Relaxed surfaces of Bi3B5O12 (Pnma)

Miller indices refer to the conventional cell with roughly a = 6.6 Å, b = 7.8 Å, c = 18.5 Å. A slab's termination, or an adsorbate's site, needn't be the most stable one. Unless it was free, the lattice is the bulk crystal's, which may come from another functional.

A (001) slab (20 B, 12 Bi and 48 O atoms), relaxed in r2SCAN+rVV10:
80
Lattice="6.5004 0 0 0 7.6979 0 0 0 33.5862" pbc="T T F"
O 5.61 1.924 7.205
O 5.65 4.296 7.245
O 5.65 7.25 7.245
B 5.657 0.732 7.873
B 5.657 3.117 7.873
Bi 6.222 5.773 8.622
O 5.709 0.723 9.282
O 5.709 3.126 9.282
O 4.281 5.773 9.447
B 6.036 1.924 10.094
Bi 3.398 3.968 10.396
Bi 3.398 7.579 10.396
O 0.875 1.924 10.559
O 2.094 5.773 10.852
O 5.008 1.924 11.201
O 6.333 5.773 11.44
B 1.119 5.773 11.833
B 1.323 1.924 11.928
O 4.403 4.541 12.148
O 4.403 7.006 12.148
O 2.133 0.705 12.166
O 2.133 3.144 12.166
B 5.205 5.773 12.373
B 5.398 1.924 12.521
O 0.192 1.924 12.899
O 1.468 5.773 13.175
O 4.458 1.924 13.547
O 5.602 5.773 13.76
Bi 3.143 0.119 13.954
Bi 3.143 3.73 13.954
B 0.421 5.773 14.229
O 2.191 1.924 14.89
O 0.723 4.564 15.08
O 0.723 6.983 15.08
Bi 0.218 1.924 15.599
O 4.03 5.773 16.434
O 4.198 0.445 16.484
O 4.198 3.404 16.484
B 0.824 4.58 16.453
B 0.824 6.967 16.453
O 0.947 0.445 17.102
O 0.947 3.404 17.102
B 4.074 4.58 17.133
B 4.074 6.967 17.133
O 0.779 5.773 17.152
Bi 3.469 1.924 17.987
O 3.974 4.564 18.506
O 3.974 6.983 18.506
O 5.441 1.924 18.696
B 3.671 5.773 19.357
Bi 6.393 0.119 19.632
Bi 6.393 3.73 19.632
O 2.351 5.773 19.826
O 1.208 1.924 20.039
O 4.718 5.773 20.411
O 3.443 1.924 20.688
B 2.148 1.924 21.065
B 1.955 5.773 21.213
O 5.383 0.705 21.42
O 5.383 3.144 21.42
O 1.152 4.541 21.439
O 1.152 7.006 21.439
B 4.574 1.924 21.658
B 4.369 5.773 21.753
O 3.083 5.773 22.147
O 1.758 1.924 22.385
O 5.345 5.773 22.734
O 4.125 1.924 23.027
Bi 0.148 3.968 23.19
Bi 0.148 7.579 23.19
B 2.786 1.924 23.492
O 1.031 5.773 24.139
O 2.459 0.723 24.305
O 2.459 3.126 24.305
Bi 2.972 5.773 24.964
B 2.407 0.732 25.713
B 2.407 3.117 25.713
O 2.399 4.296 26.341
O 2.399 7.25 26.341
O 2.36 1.924 26.381

A (001) slab (40 B, 24 Bi and 96 O atoms), relaxed in r2SCAN+rVV10 with the first 90 atoms held:
160
Lattice="6.5004 0 0 0 7.6979 0 0 0 52.0317" pbc="T T F"
B 0.818 4.586 16.436
B 0.818 6.961 16.436
O 4.191 0.438 16.508
O 4.191 3.411 16.508
O 4.014 5.773 16.453
O 0.941 0.438 17.078
O 0.941 3.411 17.078
O 0.763 5.773 17.133
B 4.068 4.586 17.151
B 4.068 6.961 17.151
Bi 3.501 1.924 17.994
O 3.979 4.57 18.518
O 3.979 6.977 18.518
O 5.453 1.924 18.707
B 3.671 5.773 19.36
Bi 6.411 0.125 19.632
Bi 6.411 3.724 19.632
O 2.352 5.773 19.822
O 1.205 1.924 20.06
O 4.704 5.773 20.42
O 3.441 1.924 20.669
B 2.159 1.924 21.067
B 1.922 5.773 21.193
O 5.375 0.706 21.386
O 5.375 3.143 21.386
O 1.125 4.555 21.423
O 1.125 6.991 21.423
B 4.578 1.924 21.616
B 4.342 5.773 21.742
O 3.059 5.773 22.14
O 1.796 1.924 22.389
O 5.296 5.773 22.749
O 4.149 1.924 22.987
Bi 0.089 3.973 23.177
Bi 0.089 7.573 23.177
B 2.83 1.924 23.449
O 1.048 5.773 24.102
O 2.521 0.721 24.291
O 2.521 3.128 24.291
Bi 3 5.773 24.815
B 2.433 0.737 25.658
O 5.737 1.924 25.676
B 2.433 3.112 25.658
O 5.559 4.287 25.731
O 5.559 7.26 25.731
O 2.309 4.287 26.301
O 2.309 7.26 26.301
B 5.683 0.737 26.373
O 2.487 1.924 26.356
B 5.683 3.112 26.373
Bi 6.25 5.773 27.217
O 5.771 0.721 27.741
O 5.771 3.128 27.741
O 4.298 5.773 27.929
B 6.08 1.924 28.583
Bi 3.339 3.973 28.855
Bi 3.339 7.573 28.855
O 0.899 1.924 29.045
O 2.046 5.773 29.283
O 5.046 1.924 29.643
O 6.309 5.773 29.892
B 1.092 5.773 30.289
B 1.328 1.924 30.416
O 2.125 0.706 30.646
O 2.125 3.143 30.646
O 4.375 4.555 30.608
O 4.375 6.991 30.608
B 5.172 5.773 30.839
B 5.409 1.924 30.965
O 0.191 1.924 31.363
O 1.454 5.773 31.611
O 4.455 1.924 31.971
O 5.602 5.773 32.21
Bi 3.161 0.125 32.4
Bi 3.161 3.724 32.4
B 0.421 5.773 32.672
O 2.203 1.924 33.325
O 0.729 4.57 33.513
O 0.729 6.977 33.513
Bi 0.25 1.924 34.038
B 0.818 4.586 34.881
O 4.014 5.773 34.898
B 0.818 6.961 34.881
O 4.191 0.438 34.953
O 4.191 3.411 34.953
O 0.941 0.438 35.524
O 0.941 3.411 35.524
B 4.068 4.586 35.596
O 0.763 5.773 35.579
B 4.068 6.961 35.596
O 5.608 1.924 7.194
O 5.647 4.296 7.233
O 5.647 7.25 7.233
B 5.658 0.733 7.862
B 5.658 3.116 7.862
Bi 6.223 5.773 8.61
O 5.713 0.723 9.27
O 5.713 3.126 9.27
O 4.282 5.773 9.437
B 6.039 1.924 10.083
Bi 3.399 3.968 10.383
Bi 3.399 7.579 10.383
O 0.878 1.924 10.549
O 2.093 5.773 10.833
O 5.012 1.924 11.19
O 6.333 5.773 11.425
B 1.119 5.773 11.816
B 1.326 1.924 11.918
O 4.401 4.542 12.135
O 4.401 7.005 12.135
O 2.135 0.704 12.156
O 2.135 3.145 12.156
B 5.205 5.773 12.36
B 5.401 1.924 12.51
O 0.195 1.924 12.888
O 1.471 5.773 13.156
O 4.46 1.924 13.536
O 5.603 5.773 13.745
Bi 3.145 0.118 13.943
Bi 3.145 3.731 13.943
B 0.425 5.773 14.211
O 2.197 1.924 14.877
O 0.729 4.567 15.061
O 0.729 6.98 15.061
Bi 0.226 1.924 15.586
Bi 3.476 1.924 36.446
O 3.979 4.567 36.971
O 3.979 6.98 36.971
O 5.447 1.924 37.155
B 3.675 5.773 37.821
Bi 6.395 0.118 38.088
Bi 6.395 3.731 38.088
O 2.353 5.773 38.286
O 1.21 1.924 38.496
O 4.721 5.773 38.876
O 3.445 1.924 39.144
B 2.151 1.924 39.522
B 1.955 5.773 39.672
O 5.386 0.704 39.876
O 5.386 3.145 39.876
O 1.151 4.542 39.896
O 1.151 7.005 39.896
B 4.576 1.924 40.113
B 4.369 5.773 40.216
O 3.082 5.773 40.607
O 1.761 1.924 40.842
O 5.343 5.773 41.199
O 4.128 1.924 41.483
Bi 0.149 3.968 41.649
Bi 0.149 7.579 41.649
B 2.789 1.924 41.948
O 1.032 5.773 42.594
O 2.463 0.723 42.762
O 2.463 3.126 42.762
Bi 2.973 5.773 43.422
B 2.408 0.733 44.17
B 2.408 3.116 44.17
O 2.357 1.924 44.838
O 2.397 4.296 44.798
O 2.397 7.25 44.798
